Relaxed structures from a DFT study of an adlayer of BH on W(110)

They can include metastable forms and reference structures, such as a clean host or a free molecule. Learned potentials proposed many of the starting structures, and made any amorphous part.

A slab (B19H19W64), relaxed in rev-vdW-DF2 with the first 32 atoms held:
102
Lattice="10.9878 0 0 -3.6626 10.3594 0 0 0 22.5" pbc="T T F"
W 0 0 6
W 2.747 0 6
W 5.494 0 6
W 8.241 0 6
W -0.916 2.59 6
W 1.831 2.59 6
W 4.578 2.59 6
W 7.325 2.59 6
W -1.831 5.18 6
W 0.916 5.18 6
W 3.663 5.18 6
W 6.41 5.18 6
W -2.747 7.769 6
W 0 7.769 6
W 2.747 7.769 6
W 5.494 7.769 6
W 0.916 1.295 8.243
W 3.663 1.295 8.243
W 6.41 1.295 8.243
W 9.156 1.295 8.243
W 0 3.885 8.243
W 2.747 3.885 8.243
W 5.494 3.885 8.243
W 8.241 3.885 8.243
W -0.916 6.475 8.243
W 1.831 6.475 8.243
W 4.578 6.475 8.243
W 7.325 6.475 8.243
W -1.831 9.064 8.243
W 0.916 9.064 8.243
W 3.663 9.064 8.243
W 6.41 9.064 8.243
W 8.234 -0.001 10.438
W -0.915 2.594 10.442
W 0.903 5.194 10.443
W 2.73 7.782 10.44
W -3.65 10.353 10.446
W 5.479 0.008 10.504
W 1.849 2.572 10.456
W 4.594 2.584 10.522
W 7.316 2.614 10.513
W 3.675 5.169 10.456
W 6.423 5.17 10.528
W 9.141 5.187 10.536
W -2.739 7.755 10.516
W -0.015 7.774 10.506
W 5.499 7.767 10.453
W -0.909 10.354 10.511
W 9.205 1.247 12.637
W 0.096 3.83 12.643
W 4.477 6.54 12.638
W 0.887 1.293 12.672
W 6.463 1.284 12.741
W 2.69 3.924 12.651
W 1.847 6.472 12.655
W 3.697 9.041 12.678
W 0.892 9.064 12.746
W 6.376 9.105 12.656
W 3.713 1.362 12.826
W -0.963 6.405 12.82
W -1.827 9.055 12.761
W 5.483 3.944 12.896
W 8.329 3.854 12.862
W 7.216 6.468 12.857
B 7.906 0.224 14.322
B 2.143 2.334 14.316
B 9.912 2.684 14.27
B 3.841 5.055 14.312
B 0.627 5.426 14.302
B 5.718 7.646 14.296
B 2.307 8.056 14.309
B -3.23 10.071 14.323
B 2.191 0.397 14.36
B 8.13 2.035 14.423
B 5.309 2.202 14.423
B 0.554 7.366 14.351
B 7.527 8.262 14.402
B 2.484 9.897 14.388
B 3.838 3.158 14.485
B -0.993 4.579 14.487
B 6.988 4.7 14.494
B 8.539 5.588 14.478
B 5.556 5.757 14.497
H -0.708 2.292 15.346
H 1.192 5.231 15.343
H 3.276 5.437 15.297
H 0.011 0.058 15.396
H 1.632 2.562 15.377
H 2.714 7.74 15.397
H 5.326 8.033 15.364
H 4.646 10.248 15.408
H 2.544 0.176 15.489
H 7.821 2.321 15.539
H 0.197 7.572 15.481
H 7.862 8.004 15.522
H 2.101 10.125 15.498
H 5.634 1.98 15.55
H 7.033 4.308 15.63
H 8.557 6.038 15.591
H 3.751 3.268 15.681
H -0.907 4.473 15.683
H 5.449 5.833 15.693

A slab (B22H22W64), relaxed in rev-vdW-DF2 with the first 32 atoms held:
108
Lattice="10.9878 0 0 -3.6626 10.3594 0 0 0 22.5" pbc="T T F"
W 0 0 6
W 2.747 0 6
W 5.494 0 6
W 8.241 0 6
W -0.916 2.59 6
W 1.831 2.59 6
W 4.578 2.59 6
W 7.325 2.59 6
W -1.831 5.18 6
W 0.916 5.18 6
W 3.663 5.18 6
W 6.41 5.18 6
W -2.747 7.769 6
W 0 7.769 6
W 2.747 7.769 6
W 5.494 7.769 6
W 0.916 1.295 8.243
W 3.663 1.295 8.243
W 6.41 1.295 8.243
W 9.156 1.295 8.243
W 0 3.885 8.243
W 2.747 3.885 8.243
W 5.494 3.885 8.243
W 8.241 3.885 8.243
W -0.916 6.475 8.243
W 1.831 6.475 8.243
W 4.578 6.475 8.243
W 7.325 6.475 8.243
W -1.831 9.064 8.243
W 0.916 9.064 8.243
W 3.663 9.064 8.243
W 6.41 9.064 8.243
W 8.229 0.009 10.416
W 1.86 2.567 10.438
W 10.054 2.6 10.427
W 0.891 5.197 10.429
W 3.691 5.161 10.431
W 2.729 7.782 10.424
W 5.508 7.764 10.42
W -3.648 10.353 10.427
W 5.463 0.013 10.543
W 4.589 2.576 10.541
W 7.308 2.612 10.532
W 6.426 5.169 10.533
W 9.137 5.193 10.536
W -2.729 7.752 10.537
W -0.022 7.781 10.547
W -0.898 10.353 10.557
W 9.191 1.251 12.629
W 0.823 1.357 12.63
W 0.082 3.837 12.617
W 2.691 3.92 12.614
W 1.92 6.4 12.613
W 4.504 6.548 12.605
W 3.731 9.049 12.626
W 6.358 9.117 12.616
W 6.449 1.27 12.758
W -1.904 9.116 12.841
W 5.467 3.908 12.905
W 8.338 3.895 12.856
W -0.89 6.45 12.906
W 7.225 6.492 12.86
W 0.974 8.962 12.856
W 3.646 1.294 13.117
B 7.932 0.214 14.306
B 1.955 2.537 14.263
B 9.879 2.704 14.265
B 3.829 5.11 14.261
B 0.723 5.307 14.293
B 5.68 7.662 14.26
B 2.583 7.912 14.256
B -3.499 10.184 14.307
B 1.857 0.539 14.444
B 8.123 2.035 14.409
B 7.414 8.321 14.403
B -0.324 9.809 14.407
B 2.585 9.819 14.392
B 5.279 2.217 14.474
B 3.818 3.257 14.504
B -0.986 4.602 14.486
B 6.997 4.732 14.488
B 8.558 5.64 14.485
B 5.555 5.778 14.476
B 0.842 7.141 14.466
B -0.678 8.096 14.486
H -0.731 2.338 15.344
H 1.27 4.931 15.289
H 3.286 5.473 15.263
H 3.054 7.705 15.34
H 5.285 8.049 15.326
H 10.696 0.092 15.39
H 1.536 2.801 15.352
H 4.694 10.262 15.391
B 3.248 0.743 15.477
H 7.814 2.327 15.524
H 7.743 8.1 15.53
H 2.239 10.027 15.519
H 5.663 2.073 15.595
H 7.031 4.323 15.618
H 8.527 6.061 15.61
H -1.064 7.975 15.621
H 3.725 3.369 15.693
H -0.883 4.517 15.682
H 5.439 5.859 15.671
H 0.952 7.118 15.664
H -0.037 9.857 15.7
H 1.902 0.67 15.75
H 3.633 1.307 16.446

A slab (B22H22W64), relaxed in rev-vdW-DF2 with the first 32 atoms held:
108
Lattice="10.9878 0 0 -3.6626 10.3594 0 0 0 22.5" pbc="T T F"
W 0 0 6
W 2.747 0 6
W 5.494 0 6
W 8.241 0 6
W -0.916 2.59 6
W 1.831 2.59 6
W 4.578 2.59 6
W 7.325 2.59 6
W -1.831 5.18 6
W 0.916 5.18 6
W 3.663 5.18 6
W 6.41 5.18 6
W -2.747 7.769 6
W 0 7.769 6
W 2.747 7.769 6
W 5.494 7.769 6
W 0.916 1.295 8.243
W 3.663 1.295 8.243
W 6.41 1.295 8.243
W 9.156 1.295 8.243
W 0 3.885 8.243
W 2.747 3.885 8.243
W 5.494 3.885 8.243
W 8.241 3.885 8.243
W -0.916 6.475 8.243
W 1.831 6.475 8.243
W 4.578 6.475 8.243
W 7.325 6.475 8.243
W -1.831 9.064 8.243
W 0.916 9.064 8.243
W 3.663 9.064 8.243
W 6.41 9.064 8.243
W 1.869 2.563 10.431
W 10.056 2.601 10.408
W 0.896 5.189 10.412
W 3.701 5.16 10.446
W 2.739 7.797 10.437
W 5.499 7.764 10.449
W -3.644 10.343 10.429
W 4.558 10.356 10.429
W 5.458 0.019 10.523
W 7.312 2.623 10.514
W 9.139 5.198 10.546
W -2.731 7.761 10.542
W -0.026 7.776 10.512
W -0.9 10.348 10.548
W 4.59 2.59 10.555
W 6.419 5.168 10.57
W 0.836 1.34 12.621
W 9.213 1.256 12.594
W 0.104 3.82 12.587
W 2.698 3.911 12.637
W 1.896 6.386 12.578
W 4.475 6.557 12.649
W 6.321 9.109 12.636
W 6.47 1.3 12.71
W 3.643 9.093 12.671
W 7.262 6.534 12.85
W 0.933 8.933 12.81
W 8.367 3.86 12.873
W -0.886 6.436 12.885
W -1.87 9.135 12.872
W 3.651 1.308 13.018
W 5.51 3.883 13.148
B 8.072 0.27 14.194
B 9.941 2.693 14.234
B 2.573 7.762 14.159
B 1.993 2.43 14.297
B 3.798 5.046 14.298
B 0.754 5.274 14.255
B 5.74 7.676 14.313
B -3.438 10.193 14.293
B 5.177 0.229 14.397
B 8.166 2.032 14.388
B 7.132 4.802 14.428
B 5.626 5.861 14.441
B 0.883 7.135 14.449
B 7.481 8.35 14.399
B 1.916 0.589 14.501
B 5.229 2.034 14.539
B 3.717 3.104 14.546
B -0.935 4.575 14.451
B 8.636 5.678 14.475
B -0.594 8.144 14.506
B -0.249 9.91 14.528
H 3.097 8.025 15.204
H 4.363 10.057 15.247
H 10.648 0.086 15.323
H -0.717 2.313 15.323
H 1.455 2.826 15.289
H 1.282 4.94 15.277
H 3.378 5.409 15.36
H 5.346 8.015 15.399
H 2.002 10.17 15.403
H 7.814 2.26 15.509
B 5.876 4.538 15.52
H 7.77 8.101 15.534
H -0.872 4.48 15.649
H 8.643 6.1 15.603
H 1.046 7.129 15.644
H -1.077 7.891 15.576
H 1.777 0.662 15.694
H 5.547 2.024 15.692
H 3.585 3.144 15.736
H 7.178 4.545 15.731
H -0.101 9.845 15.722
H 5.532 5.828 15.757
H 5.439 4.007 16.484

A slab (B22H22W64), relaxed in rev-vdW-DF2 with the first 32 atoms held:
108
Lattice="10.9878 0 0 -3.6626 10.3594 0 0 0 22.5" pbc="T T F"
W 0 0 6
W 2.747 0 6
W 5.494 0 6
W 8.241 0 6
W -0.916 2.59 6
W 1.831 2.59 6
W 4.578 2.59 6
W 7.325 2.59 6
W -1.831 5.18 6
W 0.916 5.18 6
W 3.663 5.18 6
W 6.41 5.18 6
W -2.747 7.769 6
W 0 7.769 6
W 2.747 7.769 6
W 5.494 7.769 6
W 0.916 1.295 8.243
W 3.663 1.295 8.243
W 6.41 1.295 8.243
W 9.156 1.295 8.243
W 0 3.885 8.243
W 2.747 3.885 8.243
W 5.494 3.885 8.243
W 8.241 3.885 8.243
W -0.916 6.475 8.243
W 1.831 6.475 8.243
W 4.578 6.475 8.243
W 7.325 6.475 8.243
W -1.831 9.064 8.243
W 0.916 9.064 8.243
W 3.663 9.064 8.243
W 6.41 9.064 8.243
W 8.228 0.007 10.424
W 1.857 2.571 10.437
W 10.055 2.596 10.427
W 0.891 5.194 10.425
W 3.69 5.161 10.435
W 2.722 7.791 10.439
W 5.51 7.756 10.42
W -3.647 10.353 10.422
W 5.467 0.004 10.546
W 4.598 2.582 10.523
W 7.313 2.615 10.522
W 6.426 5.17 10.534
W 9.138 5.196 10.542
W -2.721 7.751 10.536
W -0.895 10.339 10.547
W -0.018 7.781 10.55
W 9.194 1.237 12.636
W 0.822 1.334 12.629
W 0.08 3.827 12.606
W 2.687 3.931 12.616
W 1.906 6.404 12.609
W 4.497 6.536 12.624
W 3.773 9.029 12.631
W 6.383 9.092 12.598
W 6.442 1.269 12.749
W -1.882 9.121 12.846
W 3.607 1.356 12.882
W 5.476 3.909 12.904
W 8.341 3.889 12.851
W -0.879 6.484 12.913
W 7.228 6.485 12.862
W 1.025 9.029 13.03
B 2.681 7.787 14.248
B 7.908 0.247 14.329
B 1.995 2.473 14.273
B 9.88 2.704 14.26
B 3.85 5.052 14.294
B 0.728 5.264 14.266
B 5.687 7.679 14.267
B 2.573 9.937 14.335
B -3.498 10.199 14.278
B 5.214 2.142 14.396
B 8.116 2.065 14.406
B 7.442 8.336 14.404
B -0.286 10.029 14.438
B 1.912 0.607 14.504
B 3.79 3.153 14.484
B -0.981 4.594 14.474
B 7.004 4.741 14.485
B 8.566 5.64 14.489
B 5.56 5.771 14.488
B 0.819 7.099 14.479
B -0.668 8.17 14.527
H 10.659 0.096 15.343
H -0.738 2.336 15.342
H 1.516 2.838 15.306
H 1.288 4.885 15.252
H 3.299 5.38 15.303
H 5.31 8.056 15.342
H 3.083 7.662 15.367
B 1.158 9.552 15.363
H 4.698 10.308 15.409
H 5.538 1.922 15.532
H 7.801 2.344 15.524
H 7.76 8.096 15.53
H 2.279 10.311 15.545
H 3.905 0.083 15.63
H 7.043 4.328 15.613
H 8.551 6.067 15.612
H 1.814 0.641 15.709
H 3.674 3.22 15.68
H -0.869 4.512 15.67
H 5.446 5.863 15.683
H 0.946 6.96 15.659
H -0.99 8.124 15.684
H 1.21 8.858 16.324

A slab (B22H22W64), relaxed in rev-vdW-DF2 with the first 32 atoms held:
108
Lattice="10.9878 0 0 -3.6626 10.3594 0 0 0 22.5" pbc="T T F"
W 0 0 6
W 2.747 0 6
W 5.494 0 6
W 8.241 0 6
W -0.916 2.59 6
W 1.831 2.59 6
W 4.578 2.59 6
W 7.325 2.59 6
W -1.831 5.18 6
W 0.916 5.18 6
W 3.663 5.18 6
W 6.41 5.18 6
W -2.747 7.769 6
W 0 7.769 6
W 2.747 7.769 6
W 5.494 7.769 6
W 0.916 1.295 8.243
W 3.663 1.295 8.243
W 6.41 1.295 8.243
W 9.156 1.295 8.243
W 0 3.885 8.243
W 2.747 3.885 8.243
W 5.494 3.885 8.243
W 8.241 3.885 8.243
W -0.916 6.475 8.243
W 1.831 6.475 8.243
W 4.578 6.475 8.243
W 7.325 6.475 8.243
W -1.831 9.064 8.243
W 0.916 9.064 8.243
W 3.663 9.064 8.243
W 6.41 9.064 8.243
W 8.228 0.011 10.43
W 1.851 2.58 10.421
W 10.059 2.602 10.433
W 0.886 5.195 10.443
W 3.686 5.162 10.425
W 2.719 7.79 10.442
W 5.51 7.754 10.417
W -3.652 10.356 10.4
W 5.482 0.012 10.547
W 9.138 5.19 10.543
W -2.733 7.745 10.525
W -0.017 7.779 10.516
W -0.89 10.348 10.522
W 4.604 2.582 10.562
W 7.301 2.609 10.556
W 6.42 5.16 10.563
W 0.857 1.324 12.618
W 9.221 1.262 12.62
W 0.083 3.821 12.632
W 2.672 3.962 12.613
W 1.875 6.442 12.621
W 4.485 6.516 12.62
W 3.768 8.999 12.623
W 6.38 9.117 12.602
W -1.877 9.1 12.739
W 3.602 1.35 12.83
W 6.484 1.204 12.88
W 8.331 3.874 12.867
W -0.897 6.47 12.896
W 7.217 6.477 12.858
W 0.941 9.045 12.907
W 5.47 3.869 13.107
B 5.641 7.72 14.232
B 8.068 0.16 14.279
B 1.968 2.434 14.27
B 9.834 2.726 14.295
B 3.81 5.115 14.279
B 0.702 5.326 14.302
B 2.564 7.89 14.29
B -3.406 10.17 14.27
B 1.921 0.55 14.395
B 5.161 2.039 14.424
B 8.091 2.048 14.408
B 3.662 3.103 14.418
B -0.663 8.245 14.419
B 7.403 8.357 14.403
B 4.817 0.322 14.489
B -0.992 4.613 14.473
B 7.046 4.824 14.508
B 8.592 5.724 14.511
B 5.563 5.85 14.513
B 0.764 7.226 14.486
B 2.679 9.73 14.475
H -0.726 2.34 15.348
H 1.264 4.981 15.3
H 3.314 5.351 15.341
H 3.044 7.495 15.313
H 5.29 8.091 15.319
H 4.912 10.278 15.339
H 10.843 0.109 15.369
H 1.541 2.671 15.373
H 2.304 0.348 15.506
B 4.984 3.319 15.505
H 7.745 8.072 15.508
H -1.007 8.476 15.542
H 4.43 0.198 15.625
H 7.795 2.261 15.55
H 8.644 6.197 15.614
H 5.421 2.093 15.725
H 3.656 3.211 15.736
H -0.905 4.542 15.673
H 7.212 4.511 15.654
H 5.488 5.968 15.703
H 0.87 7.152 15.684
H 2.788 9.699 15.673
H 5.336 3.919 16.462

A slab (B23H23W64), relaxed in rev-vdW-DF2 with the first 32 atoms held:
110
Lattice="10.9878 0 0 -3.6626 10.3594 0 0 0 22.5" pbc="T T F"
W 0 0 6
W 2.747 0 6
W 5.494 0 6
W 8.241 0 6
W -0.916 2.59 6
W 1.831 2.59 6
W 4.578 2.59 6
W 7.325 2.59 6
W -1.831 5.18 6
W 0.916 5.18 6
W 3.663 5.18 6
W 6.41 5.18 6
W -2.747 7.769 6
W 0 7.769 6
W 2.747 7.769 6
W 5.494 7.769 6
W 0.916 1.295 8.243
W 3.663 1.295 8.243
W 6.41 1.295 8.243
W 9.156 1.295 8.243
W 0 3.885 8.243
W 2.747 3.885 8.243
W 5.494 3.885 8.243
W 8.241 3.885 8.243
W -0.916 6.475 8.243
W 1.831 6.475 8.243
W 4.578 6.475 8.243
W 7.325 6.475 8.243
W -1.831 9.064 8.243
W 0.916 9.064 8.243
W 3.663 9.064 8.243
W 6.41 9.064 8.243
W 8.225 0.01 10.424
W 1.856 2.569 10.425
W 10.051 2.594 10.422
W 0.889 5.196 10.422
W 3.692 5.163 10.431
W 2.725 7.796 10.437
W 5.511 7.756 10.42
W -3.649 10.347 10.414
W 4.597 2.59 10.543
W 7.304 2.617 10.538
W 9.139 5.194 10.549
W -2.717 7.754 10.535
W -0.014 7.784 10.544
W -0.895 10.341 10.546
W 5.466 0.009 10.551
W 6.422 5.167 10.554
W 9.191 1.224 12.636
W 0.815 1.322 12.612
W 0.089 3.811 12.596
W 2.681 3.942 12.607
W 1.906 6.412 12.605
W 4.489 6.542 12.629
W 3.767 9.036 12.629
W 6.367 9.089 12.604
W 6.431 1.272 12.766
W 7.26 6.523 12.842
W -1.886 9.119 12.847
W 3.6 1.367 12.887
W 8.353 3.858 12.857
W -0.866 6.477 12.917
W 1.015 9.029 13.024
W 5.483 3.928 13.123
B 1.93 2.474 14.24
B 2.675 7.807 14.247
B 7.896 0.256 14.337
B 9.88 2.693 14.254
B 3.745 5.082 14.267
B 0.755 5.251 14.252
B 5.714 7.688 14.302
B 2.568 9.921 14.337
B -3.498 10.207 14.266
B 5.146 2.091 14.442
B 8.076 2.086 14.392
B 7.128 4.813 14.409
B 5.611 5.859 14.443
B 7.465 8.357 14.393
B -0.295 10.031 14.432
B 1.895 0.606 14.497
B 3.678 3.119 14.504
B -0.953 4.579 14.46
B 8.633 5.706 14.485
B 0.825 7.095 14.483
B -0.674 8.162 14.525
H 10.648 0.09 15.329
H -0.757 2.31 15.335
H 1.432 2.817 15.273
H 1.28 4.885 15.262
H 3.368 5.403 15.356
H 3.081 7.675 15.364
H 5.333 8.038 15.389
B 1.139 9.528 15.355
H 4.691 10.32 15.415
H 7.786 2.344 15.527
B 5.871 4.476 15.474
H 7.768 8.109 15.523
H 3.884 0.062 15.629
H 5.4 1.798 15.577
H 8.622 6.107 15.623
H 2.279 10.269 15.551
H 1.799 0.652 15.701
H 3.543 3.161 15.694
H -0.883 4.488 15.657
H 7.172 4.534 15.702
H 5.496 5.772 15.748
H 0.946 6.951 15.662
H -0.993 8.121 15.683
H 1.187 8.843 16.324
H 5.465 3.93 16.445

A slab (B23H23W64), relaxed in rev-vdW-DF2 with the first 32 atoms held:
110
Lattice="10.9878 0 0 -3.6626 10.3594 0 0 0 22.5" pbc="T T F"
W 0 0 6
W 2.747 0 6
W 5.494 0 6
W 8.241 0 6
W -0.916 2.59 6
W 1.831 2.59 6
W 4.578 2.59 6
W 7.325 2.59 6
W -1.831 5.18 6
W 0.916 5.18 6
W 3.663 5.18 6
W 6.41 5.18 6
W -2.747 7.769 6
W 0 7.769 6
W 2.747 7.769 6
W 5.494 7.769 6
W 0.916 1.295 8.243
W 3.663 1.295 8.243
W 6.41 1.295 8.243
W 9.156 1.295 8.243
W 0 3.885 8.243
W 2.747 3.885 8.243
W 5.494 3.885 8.243
W 8.241 3.885 8.243
W -0.916 6.475 8.243
W 1.831 6.475 8.243
W 4.578 6.475 8.243
W 7.325 6.475 8.243
W -1.831 9.064 8.243
W 0.916 9.064 8.243
W 3.663 9.064 8.243
W 6.41 9.064 8.243
W 8.226 0.013 10.422
W 1.857 2.573 10.43
W 10.052 2.597 10.429
W 0.889 5.192 10.428
W 3.691 5.162 10.431
W 2.722 7.795 10.438
W 5.511 7.758 10.411
W -3.647 10.355 10.41
W 4.603 2.583 10.543
W 7.304 2.618 10.539
W 9.136 5.195 10.545
W -2.722 7.749 10.536
W -0.017 7.778 10.543
W -0.9 10.335 10.542
W 5.465 0.004 10.55
W 6.42 5.17 10.556
W 9.198 1.239 12.639
W 0.823 1.337 12.626
W 0.074 3.821 12.609
W 2.679 3.952 12.606
W 1.909 6.411 12.613
W 4.496 6.542 12.627
W 3.78 9.029 12.628
W 6.384 9.101 12.578
W 6.446 1.253 12.765
W -1.895 9.114 12.842
W 3.578 1.33 12.879
W 8.325 3.889 12.853
W -0.876 6.484 12.903
W 7.223 6.494 12.873
W 1.021 9.017 13.03
W 5.455 3.923 13.106
B 5.659 7.74 14.249
B 7.91 0.259 14.326
B 5.16 2.04 14.314
B 1.965 2.456 14.269
B 9.835 2.728 14.275
B 3.797 5.156 14.278
B 0.719 5.258 14.264
B 2.691 7.801 14.255
B 2.577 9.916 14.339
B -3.516 10.211 14.261
B 8.062 2.098 14.385
B 3.685 3.054 14.416
B 7.419 8.36 14.394
B -0.305 10.002 14.425
B 1.88 0.579 14.504
B -0.992 4.603 14.46
B 7.041 4.846 14.504
B 8.595 5.726 14.514
B 5.549 5.854 14.536
B 0.808 7.089 14.483
B -0.682 8.153 14.517
H 10.639 0.104 15.327
H -0.773 2.347 15.348
H 1.524 2.813 15.33
H 1.262 4.874 15.257
H 5.287 8.125 15.324
H 3.293 5.324 15.35
H 3.072 7.661 15.379
B 1.143 9.514 15.353
H 4.69 10.339 15.413
H 7.763 2.354 15.518
B 5.034 3.208 15.492
H 7.738 8.116 15.519
H 3.883 0.038 15.631
H 5.394 1.903 15.599
H 7.229 4.543 15.649
H 8.657 6.203 15.614
H 2.287 10.24 15.566
H 1.801 0.625 15.709
H 3.698 3.202 15.731
H -0.905 4.534 15.659
H 5.455 5.966 15.727
H 0.933 6.947 15.662
H -1.003 8.113 15.675
H 1.189 8.826 16.32
H 5.452 3.732 16.469

A slab (B23H23W64), relaxed in rev-vdW-DF2 with the first 32 atoms held:
110
Lattice="10.9878 0 0 -3.6626 10.3594 0 0 0 22.5" pbc="T T F"
W 0 0 6
W 2.747 0 6
W 5.494 0 6
W 8.241 0 6
W -0.916 2.59 6
W 1.831 2.59 6
W 4.578 2.59 6
W 7.325 2.59 6
W -1.831 5.18 6
W 0.916 5.18 6
W 3.663 5.18 6
W 6.41 5.18 6
W -2.747 7.769 6
W 0 7.769 6
W 2.747 7.769 6
W 5.494 7.769 6
W 0.916 1.295 8.243
W 3.663 1.295 8.243
W 6.41 1.295 8.243
W 9.156 1.295 8.243
W 0 3.885 8.243
W 2.747 3.885 8.243
W 5.494 3.885 8.243
W 8.241 3.885 8.243
W -0.916 6.475 8.243
W 1.831 6.475 8.243
W 4.578 6.475 8.243
W 7.325 6.475 8.243
W -1.831 9.064 8.243
W 0.916 9.064 8.243
W 3.663 9.064 8.243
W 6.41 9.064 8.243
W 8.224 0.008 10.418
W 1.859 2.57 10.431
W 10.052 2.597 10.421
W 0.888 5.194 10.43
W 3.688 5.165 10.434
W 2.72 7.794 10.442
W 5.507 7.758 10.411
W -3.64 10.349 10.405
W 4.597 2.583 10.544
W 7.304 2.618 10.536
W 6.422 5.172 10.54
W 9.14 5.192 10.548
W -2.716 7.75 10.533
W 5.468 0.005 10.554
W -0.018 7.778 10.559
W -0.886 10.34 10.556
W 9.205 1.219 12.612
W 0.828 1.327 12.608
W 0.08 3.817 12.604
W 2.67 3.943 12.62
W 1.901 6.408 12.617
W 4.495 6.561 12.63
W 3.771 9.036 12.631
W 6.385 9.098 12.574
W 6.442 1.28 12.77
W 7.236 6.516 12.824
W -1.884 9.115 12.847
W 3.614 1.377 12.931
W 8.332 3.861 12.862
W -0.904 6.472 12.949
W 5.43 3.963 13.028
W 1.025 9.039 13.046
B 1.918 2.46 14.247
B 9.884 2.681 14.245
B 7.912 0.253 14.318
B 3.769 5.129 14.274
B 0.713 5.264 14.269
B 5.675 7.745 14.25
B 2.677 7.787 14.256
B 2.563 9.968 14.339
B -3.5 10.196 14.256
B 8.115 2.066 14.358
B 5.248 2.246 14.393
B 6.992 4.705 14.438
B 7.446 8.341 14.381
B -0.308 10.014 14.448
B 1.889 0.599 14.498
B 3.665 3.083 14.524
B -0.994 4.572 14.476
B 8.518 5.599 14.501
B 5.57 5.862 14.505
B 0.815 7.096 14.492
B -0.679 8.166 14.541
H 10.646 0.079 15.32
H -0.722 2.299 15.315
H 1.425 2.811 15.278
H 1.248 4.882 15.268
H 5.3 8.136 15.321
B 5.803 3.666 15.353
H 3.348 5.375 15.365
H 3.086 7.686 15.374
B 1.147 9.566 15.374
H 4.691 10.305 15.399
H 7.888 2.289 15.515
H 7.752 8.081 15.507
H 5.77 2.225 15.567
H 7.052 4.097 15.621
H 8.489 5.986 15.644
H 2.256 10.338 15.557
H 3.884 0.077 15.651
H 1.795 0.642 15.703
H 3.508 3.137 15.71
H -0.902 4.464 15.671
H 5.558 6.007 15.697
H 0.951 6.971 15.671
H -1 8.117 15.699
H 5.252 4.018 16.348
H 1.215 8.861 16.327

A slab (B23H23W64), relaxed in rev-vdW-DF2 with the first 32 atoms held:
110
Lattice="10.9878 0 0 -3.6626 10.3594 0 0 0 22.5" pbc="T T F"
W 0 0 6
W 2.747 0 6
W 5.494 0 6
W 8.241 0 6
W -0.916 2.59 6
W 1.831 2.59 6
W 4.578 2.59 6
W 7.325 2.59 6
W -1.831 5.18 6
W 0.916 5.18 6
W 3.663 5.18 6
W 6.41 5.18 6
W -2.747 7.769 6
W 0 7.769 6
W 2.747 7.769 6
W 5.494 7.769 6
W 0.916 1.295 8.243
W 3.663 1.295 8.243
W 6.41 1.295 8.243
W 9.156 1.295 8.243
W 0 3.885 8.243
W 2.747 3.885 8.243
W 5.494 3.885 8.243
W 8.241 3.885 8.243
W -0.916 6.475 8.243
W 1.831 6.475 8.243
W 4.578 6.475 8.243
W 7.325 6.475 8.243
W -1.831 9.064 8.243
W 0.916 9.064 8.243
W 3.663 9.064 8.243
W 6.41 9.064 8.243
W 8.22 0.013 10.419
W 1.869 2.561 10.43
W 10.048 2.598 10.414
W 0.894 5.19 10.426
W 3.689 5.164 10.425
W 2.73 7.79 10.431
W 5.515 7.757 10.419
W -3.642 10.341 10.411
W 5.476 0.03 10.532
W 7.294 2.612 10.547
W 9.135 5.178 10.528
W -0.015 7.776 10.5
W 4.598 2.589 10.583
W 6.425 5.165 10.571
W -2.718 7.753 10.556
W -0.888 10.342 10.586
W 0.791 1.329 12.597
W 9.184 1.251 12.608
W 0.1 3.79 12.605
W 2.681 3.962 12.63
W 1.898 6.426 12.603
W 4.488 6.528 12.615
W 3.766 9.029 12.623
W 6.335 9.127 12.617
W 6.453 1.26 12.838
W -0.867 6.387 12.845
W 1.007 9.012 12.831
W 8.336 3.846 12.873
W 7.261 6.538 12.854
W -1.915 9.105 12.899
W 3.53 1.333 13.059
W 5.502 3.907 13.148
B 1.841 2.533 14.249
B -0.511 8.125 14.151
B 8.018 0.201 14.297
B 9.859 2.692 14.263
B 3.778 5.105 14.274
B 0.789 5.256 14.26
B 5.673 7.707 14.282
B 2.61 7.878 14.253
B -3.475 10.228 14.296
B 4.813 0.263 14.419
B 1.907 0.574 14.374
B 8.07 2.063 14.394
B -0.947 4.566 14.444
B 7.139 4.839 14.431
B 5.622 5.881 14.431
B 7.388 8.38 14.417
B 3.675 3.227 14.525
B 8.656 5.725 14.473
B 0.809 7.189 14.502
B 2.646 9.754 14.474
B 5.182 2.094 14.568
H -1.455 8.675 14.741
H -0.771 2.313 15.342
H 1.274 4.984 15.319
H 3.393 5.485 15.34
H 3.047 7.539 15.313
H 10.746 0.121 15.392
B 3.37 0.745 15.39
H 1.439 2.718 15.362
H 5.265 8.015 15.374
H 4.847 10.292 15.359
H 7.786 2.28 15.539
B 5.89 4.581 15.531
H 7.678 8.106 15.546
H 2.125 0.17 15.585
H -0.876 4.515 15.643
H 8.681 6.16 15.598
H 0.513 10.126 15.605
H 5.486 2.025 15.726
H 3.526 3.325 15.7
H 7.191 4.602 15.74
H 0.816 7.197 15.715
H 2.691 9.719 15.683
H 5.527 5.858 15.756
H 3.382 1.433 16.36
H 5.45 4.029 16.481
